Relaxed structures from a DFT study of As on Si's site at the C core of the basal 90° Shockley partial in SiC (P63mc)

They can include metastable forms and reference structures, such as a clean host or a free molecule. Learned potentials proposed many of the starting structures, and made any amorphous part.

The defect in the dipole's cell (AsC448Si447, charge -1), relaxed in r2SCAN:
896
Lattice="19.5527 -20.1928 -1.5565 17.7566 20.1928 1.5522 0 0 12.3107" pbc="T T T"
Si 8.979 -2.393 -0.179
C 8.888 -5.5 -0.067
C 17.577 -17.965 -0.015
Si 19.371 -17.344 -0.011
C 19.455 -15.449 -0.011
Si 15.94 -14.795 -0.012
Si 21.247 -14.826 -0.012
C 15.971 -12.904 -0.011
C 21.285 -12.921 -0.012
Si 14.207 -12.274 -0.012
Si 19.514 -12.289 -0.012
Si 24.854 -12.309 -0.017
C 14.204 -10.401 -0.013
C 19.521 -10.396 -0.011
C 24.865 -10.395 -0.013
Si 12.429 -9.788 -0.015
Si 17.743 -9.765 -0.011
Si 23.084 -9.755 -0.011
Si 28.433 -9.759 -0.014
C 12.411 -7.915 -0.02
C 17.72 -7.873 -0.01
C 23.075 -7.843 -0.008
C 28.442 -7.828 -0.008
Si 8.882 -7.349 -0.038
Si 14.17 -7.282 -0.012
Si 19.489 -7.241 -0.009
Si 24.858 -7.198 -0.007
Si 30.234 -7.204 -0.016
C 14.13 -5.407 -0.008
C 19.436 -5.351 -0.007
C 24.829 -5.285 -0.002
C 30.259 -5.286 -0.021
Si 10.645 -4.885 -0.019
Si 5.402 -4.822 -0.021
Si 15.873 -4.748 -0.006
Si 21.201 -4.706 -0.008
Si 32.08 -4.688 -0.012
Si 26.618 -4.618 0.032
C 10.66 -3.056 -0.007
C 5.476 -2.948 -0.017
C 15.776 -2.857 0.002
C 21.087 -2.811 -0.01
C 32.161 -2.783 -0.018
Si 13.989 -2.253 0.005
Si 3.783 -2.235 0.008
Si 19.266 -2.198 -0.004
Si 24.642 -2.116 0.013
Si 30.374 -2.107 -0.029
C 13.795 -0.364 0.033
C 19.059 -0.313 -0.002
C 36.007 -0.304 -0.008
C 26.563 -2.683 0.092
C 4.035 -0.351 0.073
Si 12 0.232 0.084
Si 5.96 0.261 0.125
Si 27.17 0.537 0.371
Si 9.413 0.225 1.218
C 8.07 -3.028 1.363
Si 25.079 0.534 1.404
C 8.993 2.115 1.435
C 20.226 -17.98 1.533
C 22.12 -15.466 1.53
C 16.807 -15.432 1.526
Si 18.586 -14.809 1.526
Si 23.923 -14.849 1.524
C 13.326 -12.882 1.528
C 18.624 -12.912 1.527
C 23.953 -12.935 1.525
Si 16.858 -12.281 1.527
Si 22.18 -12.296 1.527
C 11.549 -10.41 1.526
C 16.86 -10.398 1.527
C 22.19 -10.393 1.528
C 27.541 -10.404 1.525
Si 9.772 -9.806 1.522
Si 15.084 -9.775 1.527
Si 20.409 -9.762 1.529
Si 25.761 -9.754 1.526
C 9.764 -7.942 1.509
C 15.063 -7.893 1.526
C 20.391 -7.861 1.53
C 25.762 -7.83 1.531
Si 11.528 -7.323 1.525
Si 16.823 -7.256 1.529
Si 22.167 -7.226 1.53
Si 27.549 -7.187 1.536
C 6.256 -5.463 1.514
C 11.509 -5.464 1.53
C 16.772 -5.371 1.533
C 22.118 -5.33 1.532
C 27.556 -5.266 1.547
Si 8.028 -4.876 1.456
Si 13.241 -4.785 1.53
Si 18.526 -4.726 1.533
Si 23.891 -4.676 1.534
Si 29.384 -4.655 1.533
C 2.881 -2.876 1.538
C 13.172 -2.897 1.544
C 18.414 -2.833 1.536
C 23.776 -2.781 1.537
C 29.453 -2.758 1.533
Si 6.366 -2.36 1.517
Si 11.401 -2.304 1.533
Si 16.611 -2.216 1.543
Si 21.938 -2.175 1.534
Si 33.115 -2.173 1.526
C 21.694 -0.293 1.531
C 33.357 -0.28 1.499
Si 19.895 0.328 1.542
Si 35.16 0.336 1.522
Si 29.925 0.395 1.524
C 19.728 2.22 1.543
Si 5.168 2.806 1.539
Si 10.761 2.771 1.525
Si 16.158 2.822 1.549
Si 21.47 2.864 1.541
Si 31.858 2.894 1.543
C 5.249 4.708 1.542
C 10.699 4.673 1.534
C 16.073 4.714 1.545
C 21.398 4.748 1.546
C 31.921 4.78 1.543
Si 7.059 5.316 1.512
Si 12.474 5.322 1.541
Si 17.841 5.355 1.544
Si 28.427 5.458 1.548
C 7.078 7.24 1.532
C 12.449 7.234 1.542
C 17.801 7.25 1.544
C 23.12 7.281 1.547
C 28.427 7.322 1.542
Si 10.657 7.858 1.539
Si 16.015 7.871 1.544
Si 21.343 7.886 1.544
Si 26.652 7.916 1.548
C 10.66 9.778 1.544
C 16.008 9.766 1.544
C 21.329 9.763 1.541
C 26.644 9.775 1.537
Si 14.23 10.404 1.545
Si 19.558 10.394 1.543
Si 24.868 10.383 1.538
C 24.866 12.249 1.533
C 14.251 12.311 1.547
C 19.57 12.283 1.543
Si 16.04 12.93 1.546
Si 21.345 12.895 1.54
C 16.093 14.823 1.548
C 21.383 14.772 1.54
Si 17.89 15.449 1.547
Si 16.255 17.994 1.55
Si 27.66 -2.092 1.608
C 11.176 -0.419 1.615
C 1.334 -0.319 1.551
C 16.4 -0.331 1.561
Si 3.147 0.299 1.562
Si 14.579 0.286 1.588
C 3.343 2.192 1.554
C 14.39 2.18 1.555
C 30.083 2.289 1.558
C 24.912 2.386 1.552
Si 26.663 2.991 1.602
C 26.666 4.846 1.573
Si 23.148 5.403 1.551
C 18 17.344 1.552
C 28.155 -0.239 1.738
C 6.741 -0.529 1.753
C 8.275 -0.526 2.467
Si 8.806 -2.351 2.907
Si 8.882 -7.339 3.044
C 8.877 -5.48 3.019
Si 10.615 -4.828 3.05
Si 24.683 -2.12 3.045
C 24.411 -0.237 3.002
C 30.818 -0.248 3.014
Si 7.949 2.726 2.97
C 7.957 4.65 3.03
C 17.572 -17.964 3.065
Si 19.366 -17.342 3.069
C 19.452 -15.448 3.067
Si 15.951 -14.782 3.066
Si 21.243 -14.824 3.066
C 15.977 -12.897 3.067
C 21.282 -12.92 3.066
Si 14.209 -12.276 3.068
Si 19.512 -12.289 3.067
Si 24.856 -12.312 3.06
C 14.207 -10.404 3.067
C 19.52 -10.396 3.067
C 24.867 -10.397 3.065
Si 12.432 -9.793 3.064
Si 17.742 -9.767 3.067
Si 23.085 -9.757 3.067
Si 28.434 -9.758 3.066
C 12.418 -7.926 3.059
C 17.719 -7.874 3.068
C 23.076 -7.844 3.069
C 28.442 -7.828 3.075
Si 14.172 -7.282 3.064
Si 19.488 -7.242 3.069
Si 24.859 -7.199 3.069
Si 30.234 -7.204 3.076
C 14.133 -5.406 3.066
C 19.434 -5.352 3.072
C 24.831 -5.288 3.07
C 30.261 -5.287 3.084
Si 5.408 -4.821 3.061
Si 15.873 -4.745 3.072
Si 21.199 -4.708 3.071
Si 32.086 -4.696 3.074
Si 26.621 -4.62 3.076
C 5.492 -2.946 3.065
C 10.574 -2.937 3.058
C 15.774 -2.853 3.08
C 21.081 -2.816 3.072
C 32.18 -2.801 3.077
C 26.571 -2.687 3.079
Si 3.782 -2.25 3.074
Si 13.982 -2.245 3.089
Si 19.263 -2.199 3.076
Si 30.412 -2.111 3.069
C 3.968 -0.353 3.105
C 13.717 -0.363 3.145
C 19.05 -0.316 3.075
C 35.994 -0.302 3.074
Si 5.764 0.24 3.135
Si 0.499 0.32 3.091
Si 17.25 0.311 3.089
Si 22.555 0.359 3.05
Si 32.562 0.361 3.051
C 6.066 2.134 3.059
C 11.674 2.124 3.093
C 17.075 2.205 3.085
C 22.356 2.246 3.082
C 32.709 2.256 3.076
C 27.527 2.377 3.148
Si 2.485 2.828 3.092
Si 13.458 2.784 3.095
Si 18.827 2.843 3.081
Si 24.072 2.929 3.102
Si 34.486 2.871 3.075
Si 29.277 2.999 3.093
C 13.383 4.685 3.083
C 18.744 4.73 3.082
C 24.032 4.8 3.101
C 29.301 4.851 3.082
Si 9.761 5.281 3.067
Si 15.16 5.336 3.085
Si 20.502 5.373 3.083
Si 25.784 5.444 3.107
Si 31.071 5.437 3.081
C 9.761 7.214 3.077
C 15.125 7.241 3.083
C 20.465 7.261 3.082
C 25.771 7.31 3.09
Si 7.979 7.866 3.072
Si 13.335 7.863 3.083
Si 18.685 7.877 3.082
Si 23.995 7.903 3.085
Si 29.311 7.92 3.082
C 13.333 9.77 3.084
C 18.672 9.764 3.082
C 23.984 9.768 3.078
Si 11.554 10.421 3.083
Si 16.899 10.399 3.083
Si 22.211 10.389 3.08
C 11.568 12.346 3.086
C 16.918 12.297 3.084
C 22.216 12.267 3.078
Si 18.699 12.917 3.083
Si 23.991 12.866 3.072
Si 13.366 12.952 3.084
C 18.75 14.805 3.085
C 13.41 14.853 3.085
Si 20.536 15.425 3.082
Si 15.22 15.467 3.086
C 15.324 17.365 3.086
Si 18.908 17.979 3.092
Si 11.839 0.222 3.197
Si 27.876 0.565 3.444
Si 8.34 0.214 4.286
C 8.056 -3.005 4.496
Si 29.969 0.541 4.472
C 8.795 2.086 4.502
C 20.23 -17.979 4.605
C 22.12 -15.465 4.604
C 16.804 -15.434 4.606
Si 23.924 -14.854 4.599
Si 18.585 -14.81 4.607
C 13.323 -12.889 4.607
C 18.623 -12.913 4.606
C 23.955 -12.939 4.599
Si 16.858 -12.281 4.607
Si 22.181 -12.297 4.604
C 11.55 -10.411 4.603
C 16.86 -10.397 4.607
C 22.191 -10.394 4.605
C 27.54 -10.407 4.601
Si 9.773 -9.808 4.597
Si 15.084 -9.773 4.605
Si 20.41 -9.762 4.606
Si 25.761 -9.753 4.604
C 9.766 -7.947 4.582
C 15.062 -7.89 4.605
C 20.393 -7.86 4.608
C 25.761 -7.828 4.609
Si 11.527 -7.319 4.589
Si 16.823 -7.255 4.607
Si 22.17 -7.223 4.608
Si 27.544 -7.178 4.614
C 6.257 -5.468 4.592
C 11.505 -5.456 4.583
C 16.771 -5.371 4.611
C 22.125 -5.325 4.609
C 27.534 -5.242 4.626
Si 8.019 -4.864 4.556
Si 13.245 -4.795 4.604
Si 18.525 -4.726 4.611
Si 23.903 -4.669 4.608
Si 29.338 -4.604 4.609
C 2.883 -2.87 4.614
C 13.182 -2.917 4.615
C 18.412 -2.834 4.615
C 23.81 -2.766 4.6
C 29.336 -2.629 4.605
Si 11.412 -2.359 4.628
Si 6.373 -2.301 4.601
Si 16.611 -2.216 4.62
Si 21.95 -2.173 4.604
Si 33.126 -2.174 4.608
C 1.352 -0.319 4.636
C 16.412 -0.331 4.629
C 21.695 -0.293 4.581
C 33.357 -0.281 4.606
Si 14.6 0.288 4.647
Si 19.894 0.327 4.604
Si 35.156 0.337 4.616
Si 25.119 0.386 4.6
C 3.365 2.187 4.632
C 14.405 2.183 4.628
C 19.723 2.219 4.618
C 24.959 2.284 4.633
C 30.141 2.391 4.621
Si 10.684 2.684 4.601
Si 5.205 2.78 4.625
Si 16.165 2.825 4.624
Si 21.464 2.864 4.618
Si 31.892 2.937 4.617
C 10.658 4.623 4.613
C 5.257 4.688 4.617
C 16.076 4.715 4.622
C 21.396 4.749 4.621
C 26.664 4.833 4.649
C 31.941 4.809 4.618
Si 7.066 5.295 4.59
Si 12.454 5.296 4.619
Si 17.843 5.356 4.621
Si 23.142 5.415 4.627
Si 28.427 5.448 4.631
C 7.081 7.226 4.607
C 12.438 7.218 4.62
C 17.802 7.251 4.621
C 23.116 7.288 4.624
C 28.427 7.315 4.623
Si 10.653 7.856 4.617
Si 16.015 7.871 4.621
Si 21.34 7.889 4.621
Si 26.652 7.914 4.626
C 10.659 9.776 4.62
C 16.008 9.766 4.621
C 21.327 9.764 4.619
C 26.644 9.773 4.615
Si 14.23 10.406 4.622
Si 19.557 10.395 4.62
Si 24.869 10.383 4.616
C 14.25 12.313 4.623
C 19.57 12.284 4.621
C 24.867 12.25 4.61
Si 16.039 12.931 4.623
Si 21.346 12.896 4.618
C 16.092 14.824 4.624
C 21.386 14.774 4.618
Si 17.889 15.45 4.624
C 17.997 17.347 4.629
Si 16.249 17.995 4.628
Si 27.38 -2.064 4.674
C 6.59 -0.404 4.676
Si 3.175 0.295 4.66
Si 26.669 2.973 4.676
C 11.038 -0.53 4.829
C 26.894 -0.232 4.799
C 9.499 -0.546 5.49
Si 8.966 -2.371 5.981
C 17.577 -17.965 6.14
Si 19.371 -17.343 6.145
C 19.455 -15.449 6.144
Si 15.94 -14.795 6.144
Si 21.247 -14.826 6.145
C 15.97 -12.904 6.144
C 21.284 -12.922 6.143
Si 14.206 -12.274 6.144
Si 19.514 -12.289 6.144
Si 24.855 -12.311 6.138
C 14.204 -10.401 6.143
C 19.521 -10.396 6.145
C 24.866 -10.396 6.142
Si 12.428 -9.788 6.142
Si 17.743 -9.765 6.145
Si 23.085 -9.756 6.144
Si 28.434 -9.76 6.141
C 12.41 -7.915 6.137
C 17.721 -7.873 6.146
C 23.076 -7.844 6.147
C 28.442 -7.829 6.147
Si 8.882 -7.354 6.118
Si 14.169 -7.28 6.144
Si 19.49 -7.241 6.147
Si 24.858 -7.198 6.148
Si 30.234 -7.204 6.139
C 8.889 -5.51 6.089
C 14.128 -5.404 6.148
C 19.436 -5.351 6.149
C 30.259 -5.287 6.135
Si 10.639 -4.88 6.137
Si 5.403 -4.821 6.127
Si 21.201 -4.706 6.148
Si 32.08 -4.688 6.143
C 10.648 -3.05 6.148
C 5.476 -2.942 6.119
C 21.087 -2.811 6.145
C 32.161 -2.783 6.138
Si 30.374 -2.107 6.126
C 24.234 -0.261 6.104
C 36.006 -0.304 6.147
C 30.64 -0.215 6.079
Si 22.491 0.35 6.13
Si 32.495 0.372 6.124
C 11.693 2.124 6.145
Si 7.954 2.72 6.089
C 7.958 4.648 6.128
Si 9.761 5.282 6.149
Si 7.979 7.864 6.149
Si 23.991 12.863 6.15
C 24.829 -5.285 6.153
Si 15.872 -4.747 6.15
Si 26.618 -4.618 6.187
C 15.773 -2.856 6.158
C 26.563 -2.683 6.247
Si 13.984 -2.251 6.162
Si 3.783 -2.243 6.157
Si 19.266 -2.198 6.152
Si 24.642 -2.116 6.168
C 4.041 -0.351 6.215
C 13.785 -0.364 6.188
C 19.06 -0.313 6.155
Si 11.984 0.231 6.232
Si 0.496 0.321 6.163
Si 17.244 0.311 6.169
C 6.098 2.135 6.18
C 17.073 2.204 6.165
C 22.348 2.245 6.153
C 32.697 2.257 6.155
C 27.515 2.354 6.227
Si 2.489 2.831 6.166
Si 13.466 2.795 6.156
Si 18.828 2.84 6.16
Si 24.067 2.933 6.155
Si 29.269 2.947 6.175
Si 34.481 2.868 6.157
C 13.386 4.69 6.158
C 18.744 4.728 6.16
C 24.03 4.802 6.159
C 29.294 4.82 6.168
Si 15.162 5.338 6.158
Si 20.503 5.371 6.161
Si 25.784 5.442 6.181
Si 31.064 5.425 6.159
C 9.761 7.213 6.155
C 15.126 7.241 6.159
C 20.465 7.26 6.16
C 25.771 7.308 6.167
Si 13.335 7.86 6.157
Si 18.684 7.877 6.16
Si 23.995 7.901 6.162
Si 29.311 7.921 6.159
C 13.335 9.767 6.159
C 18.672 9.763 6.159
C 23.984 9.766 6.156
Si 11.556 10.416 6.16
Si 16.899 10.399 6.16
Si 22.211 10.388 6.157
C 11.574 12.334 6.163
C 16.917 12.297 6.161
C 22.216 12.265 6.156
Si 13.368 12.95 6.164
Si 18.698 12.917 6.16
C 13.415 14.849 6.167
C 18.75 14.806 6.161
Si 20.536 15.427 6.159
Si 15.223 15.466 6.164
C 15.33 17.364 6.167
Si 18.909 17.979 6.17
Si 5.92 0.231 6.267
Si 27.17 0.537 6.527
Si 9.384 0.199 7.352
C 8.055 -3.052 7.512
Si 8.021 -4.884 7.608
Si 25.079 0.534 7.56
C 8.976 2.103 7.561
C 20.229 -17.981 7.685
C 22.122 -15.468 7.684
C 16.806 -15.432 7.682
Si 23.926 -14.853 7.678
Si 18.586 -14.809 7.682
C 13.326 -12.882 7.683
C 18.624 -12.912 7.682
C 23.955 -12.938 7.677
Si 16.858 -12.281 7.682
Si 22.181 -12.297 7.681
C 11.549 -10.41 7.681
C 16.86 -10.398 7.682
C 22.191 -10.394 7.683
C 27.541 -10.405 7.68
Si 9.772 -9.806 7.678
Si 15.084 -9.775 7.682
Si 20.409 -9.763 7.684
Si 25.761 -9.754 7.682
C 9.763 -7.943 7.666
C 15.063 -7.893 7.681
C 20.391 -7.862 7.685
C 25.762 -7.83 7.686
Si 11.526 -7.32 7.681
Si 16.823 -7.256 7.684
Si 22.167 -7.226 7.686
Si 27.549 -7.187 7.691
C 6.25 -5.474 7.663
C 11.504 -5.46 7.685
C 16.772 -5.371 7.688
C 22.119 -5.331 7.688
C 27.556 -5.266 7.703
Si 13.237 -4.783 7.686
Si 18.526 -4.726 7.688
Si 23.892 -4.676 7.69
Si 29.384 -4.655 7.688
C 2.88 -2.878 7.689
C 13.163 -2.894 7.7
C 18.413 -2.833 7.691
C 23.776 -2.781 7.692
C 29.453 -2.758 7.688
Si 6.357 -2.378 7.66
Si 11.385 -2.303 7.686
Si 16.609 -2.215 7.698
Si 21.939 -2.175 7.689
Si 33.116 -2.173 7.681
C 1.335 -0.32 7.7
C 16.395 -0.33 7.716
C 21.695 -0.293 7.687
C 33.357 -0.28 7.655
Si 3.146 0.297 7.716
Si 14.57 0.286 7.742
Si 19.895 0.328 7.697
Si 35.16 0.336 7.677
Si 29.925 0.395 7.679
C 3.356 2.191 7.704
C 14.389 2.18 7.707
C 19.728 2.22 7.699
C 30.083 2.289 7.713
C 24.912 2.386 7.707
Si 5.193 2.787 7.703
Si 10.753 2.758 7.675
Si 16.157 2.822 7.702
Si 21.471 2.864 7.696
Si 31.858 2.894 7.699
C 5.252 4.694 7.693
C 10.693 4.664 7.69
C 16.072 4.713 7.699
C 21.398 4.748 7.701
C 26.666 4.846 7.729
C 31.921 4.78 7.698
Si 7.06 5.308 7.67
Si 12.472 5.318 7.698
Si 17.84 5.355 7.698
Si 23.148 5.403 7.706
Si 28.427 5.458 7.703
C 7.079 7.234 7.684
C 12.447 7.231 7.698
C 17.8 7.25 7.698
C 23.12 7.28 7.702
C 28.427 7.322 7.698
Si 10.656 7.855 7.696
Si 16.015 7.87 7.698
Si 21.343 7.885 7.699
Si 26.652 7.915 7.703
C 10.659 9.776 7.698
C 16.008 9.765 7.699
C 21.328 9.761 7.696
C 26.645 9.774 7.693
Si 14.23 10.404 7.699
Si 19.557 10.394 7.698
Si 24.868 10.38 7.693
C 24.866 12.244 7.687
C 14.251 12.31 7.701
C 19.569 12.283 7.698
Si 16.039 12.93 7.701
Si 21.345 12.894 7.695
C 16.093 14.823 7.703
C 21.383 14.772 7.694
Si 17.889 15.448 7.702
C 17.999 17.344 7.706
Si 16.253 17.994 7.705
Si 27.661 -2.092 7.763
C 11.146 -0.416 7.752
Si 26.663 2.991 7.758
C 6.726 -0.544 7.863
C 28.155 -0.239 7.893
C 8.213 -0.558 8.488
Si 8.776 -2.296 9.042
Si 7.968 2.716 9.115
C 17.573 -17.964 9.219
Si 19.368 -17.343 9.222
C 19.453 -15.449 9.221
Si 15.951 -14.782 9.222
Si 21.245 -14.826 9.221
C 15.977 -12.897 9.222
C 21.283 -12.921 9.22
Si 14.209 -12.276 9.223
Si 19.513 -12.289 9.222
Si 24.859 -12.314 9.215
C 14.206 -10.404 9.222
C 19.52 -10.396 9.223
C 24.868 -10.398 9.22
Si 12.431 -9.793 9.219
Si 17.742 -9.767 9.222
Si 23.086 -9.757 9.222
Si 28.433 -9.758 9.221
C 12.417 -7.925 9.214
C 17.719 -7.874 9.223
C 23.076 -7.845 9.224
C 28.442 -7.828 9.23
Si 8.88 -7.337 9.2
Si 14.172 -7.282 9.218
Si 19.488 -7.242 9.224
Si 24.859 -7.199 9.225
Si 30.234 -7.204 9.231
C 8.873 -5.481 9.174
C 14.133 -5.407 9.218
C 19.434 -5.352 9.227
C 24.831 -5.288 9.225
C 30.261 -5.287 9.239
Si 5.4 -4.836 9.208
Si 10.606 -4.817 9.202
Si 15.872 -4.745 9.226
Si 21.199 -4.708 9.226
Si 32.087 -4.696 9.229
Si 26.621 -4.62 9.232
C 5.478 -2.973 9.206
C 10.555 -2.923 9.211
C 15.771 -2.853 9.234
C 21.08 -2.816 9.227
C 32.181 -2.801 9.233
C 26.571 -2.687 9.234
Si 3.779 -2.254 9.228
Si 13.978 -2.246 9.242
Si 19.263 -2.199 9.231
Si 24.683 -2.12 9.2
Si 30.412 -2.111 9.225
C 19.048 -0.315 9.229
C 35.996 -0.303 9.228
C 24.411 -0.237 9.157
C 30.818 -0.248 9.17
Si 0.502 0.319 9.245
Si 17.248 0.311 9.243
Si 22.555 0.359 9.205
Si 32.563 0.361 9.206
C 6.086 2.119 9.23
C 11.677 2.124 9.244
C 17.074 2.205 9.239
C 22.356 2.246 9.237
C 32.709 2.256 9.231
Si 2.489 2.824 9.245
Si 13.46 2.783 9.246
Si 18.827 2.843 9.235
Si 34.486 2.87 9.231
Si 29.277 2.999 9.248
C 7.959 4.648 9.183
C 13.383 4.686 9.239
C 18.744 4.73 9.237
C 29.301 4.851 9.238
Si 9.763 5.281 9.226
Si 15.16 5.336 9.239
Si 20.502 5.373 9.238
Si 31.071 5.437 9.237
C 9.762 7.214 9.233
C 15.126 7.241 9.238
C 20.465 7.26 9.238
C 25.771 7.31 9.246
Si 7.98 7.863 9.228
Si 13.337 7.865 9.238
Si 18.684 7.877 9.237
Si 23.995 7.902 9.241
Si 29.311 7.92 9.237
C 13.334 9.772 9.238
C 18.672 9.763 9.236
C 23.983 9.767 9.234
Si 11.554 10.421 9.237
Si 16.899 10.399 9.237
Si 22.21 10.386 9.235
C 11.568 12.346 9.241
C 16.917 12.296 9.239
C 22.213 12.262 9.233
Si 18.698 12.916 9.238
Si 23.988 12.86 9.225
Si 13.366 12.952 9.239
C 18.749 14.804 9.239
C 13.41 14.853 9.24
Si 20.535 15.423 9.235
Si 15.221 15.467 9.241
C 15.325 17.365 9.242
Si 18.907 17.977 9.245
C 3.958 -0.358 9.252
C 13.702 -0.364 9.298
Si 5.764 0.221 9.261
Si 11.813 0.22 9.348
C 27.527 2.377 9.304
Si 24.072 2.929 9.257
C 24.032 4.8 9.256
Si 25.784 5.444 9.262
Si 27.876 0.565 9.599
C 8.052 -2.983 10.649
Si 29.969 0.541 10.628
C 9.765 -7.945 10.738
Si 11.526 -7.318 10.743
C 6.255 -5.463 10.748
C 11.505 -5.454 10.734
Si 8.019 -4.853 10.706
Si 6.339 -2.346 10.748
C 21.695 -0.293 10.736
C 8.875 2.246 10.659
C 20.228 -17.98 10.76
C 22.121 -15.465 10.758
C 16.805 -15.434 10.761
Si 23.925 -14.852 10.753
Si 18.586 -14.811 10.761
C 13.323 -12.889 10.762
C 18.623 -12.913 10.761
C 23.955 -12.936 10.754
Si 16.858 -12.281 10.762
Si 22.181 -12.297 10.758
C 11.55 -10.41 10.758
C 16.86 -10.397 10.762
C 22.191 -10.394 10.761
C 27.539 -10.404 10.757
Si 9.773 -9.807 10.753
Si 15.084 -9.774 10.76
Si 20.41 -9.762 10.761
Si 25.761 -9.753 10.76
C 15.062 -7.891 10.759
C 20.393 -7.86 10.763
C 25.76 -7.828 10.764
Si 16.823 -7.255 10.762
Si 22.17 -7.223 10.763
Si 27.544 -7.178 10.769
C 16.771 -5.371 10.765
C 22.125 -5.325 10.764
C 27.534 -5.242 10.781
Si 13.248 -4.799 10.758
Si 18.525 -4.726 10.766
Si 23.903 -4.669 10.763
Si 29.338 -4.604 10.765
C 2.885 -2.872 10.772
C 13.188 -2.924 10.769
C 18.412 -2.834 10.769
C 23.81 -2.766 10.755
C 29.336 -2.629 10.76
Si 11.421 -2.37 10.774
Si 16.611 -2.216 10.773
Si 21.95 -2.173 10.759
Si 33.127 -2.174 10.763
Si 27.38 -2.064 10.829
C 6.433 -0.492 10.814
C 1.353 -0.32 10.791
C 16.409 -0.331 10.781
C 33.358 -0.282 10.761
Si 3.182 0.289 10.819
Si 14.597 0.288 10.798
Si 19.893 0.327 10.758
Si 35.158 0.337 10.771
Si 25.119 0.386 10.756
C 3.363 2.183 10.783
C 14.404 2.183 10.782
C 19.723 2.22 10.773
C 24.959 2.284 10.788
C 30.141 2.391 10.776
Si 10.727 2.728 10.754
Si 5.199 2.784 10.785
Si 16.164 2.825 10.779
Si 21.464 2.864 10.773
Si 31.892 2.937 10.772
Si 26.669 2.973 10.831
C 5.259 4.691 10.769
C 10.677 4.651 10.774
C 16.077 4.716 10.777
C 21.395 4.75 10.777
C 26.664 4.833 10.804
C 31.941 4.809 10.774
Si 7.072 5.289 10.752
Si 12.463 5.311 10.777
Si 17.843 5.356 10.776
Si 23.142 5.415 10.783
Si 28.427 5.448 10.786
C 7.083 7.225 10.763
C 12.445 7.228 10.775
C 17.802 7.251 10.776
C 23.116 7.288 10.779
C 28.427 7.315 10.778
Si 10.656 7.858 10.773
Si 16.016 7.871 10.776
Si 21.34 7.888 10.777
Si 26.652 7.914 10.781
C 10.659 9.778 10.775
C 16.008 9.766 10.776
C 21.327 9.764 10.775
C 26.644 9.773 10.771
Si 14.23 10.407 10.776
Si 19.556 10.394 10.776
Si 24.868 10.383 10.771
C 14.25 12.314 10.778
C 19.567 12.281 10.776
C 24.866 12.251 10.765
Si 16.04 12.931 10.778
Si 21.343 12.892 10.773
C 16.093 14.824 10.779
C 21.38 14.767 10.772
Si 17.89 15.45 10.779
C 17.999 17.347 10.784
Si 16.251 17.994 10.783
C 11.057 -0.548 10.994
C 26.894 -0.232 10.955
As 8.199 0.403 10.981
C 9.596 -0.567 11.727
C 30.64 -0.215 12.234
C 24.234 -0.261 12.26
Si 0.498 0.32 12.319
Si 17.244 0.311 12.323
Si 22.49 0.35 12.286
Si 32.496 0.372 12.279
C 11.7 2.13 12.304
C 6.066 2.167 12.337
C 17.072 2.204 12.32
C 22.347 2.245 12.308
C 32.698 2.257 12.31
Si 7.943 2.698 12.268
Si 2.488 2.829 12.319
Si 13.473 2.798 12.314
Si 18.827 2.84 12.316
Si 24.066 2.933 12.311
Si 29.269 2.947 12.331
Si 34.482 2.867 12.312
C 7.96 4.657 12.299
C 13.392 4.694 12.315
C 18.744 4.728 12.316
C 24.029 4.802 12.314
C 29.294 4.82 12.324
Si 9.76 5.29 12.307
Si 15.165 5.34 12.315
Si 20.502 5.371 12.316
Si 25.783 5.442 12.336
Si 31.064 5.426 12.315
C 9.763 7.221 12.311
C 15.129 7.243 12.315
C 20.465 7.26 12.316
C 25.77 7.308 12.322
Si 7.979 7.865 12.305
Si 13.339 7.865 12.313
Si 18.684 7.877 12.316
Si 23.995 7.902 12.318
Si 29.311 7.921 12.315
C 13.336 9.771 12.315
C 18.672 9.763 12.315
C 23.984 9.767 12.312
Si 11.556 10.417 12.315
Si 16.898 10.399 12.316
Si 22.211 10.388 12.313
C 11.574 12.335 12.319
C 16.917 12.297 12.317
C 22.216 12.266 12.311
Si 13.369 12.95 12.319
Si 18.698 12.917 12.315
Si 23.992 12.866 12.305
C 13.416 14.849 12.322
C 18.75 14.806 12.317
Si 20.537 15.426 12.315
Si 15.224 15.466 12.32
C 15.332 17.364 12.322
Si 18.911 17.979 12.326
C 27.515 2.354 12.383
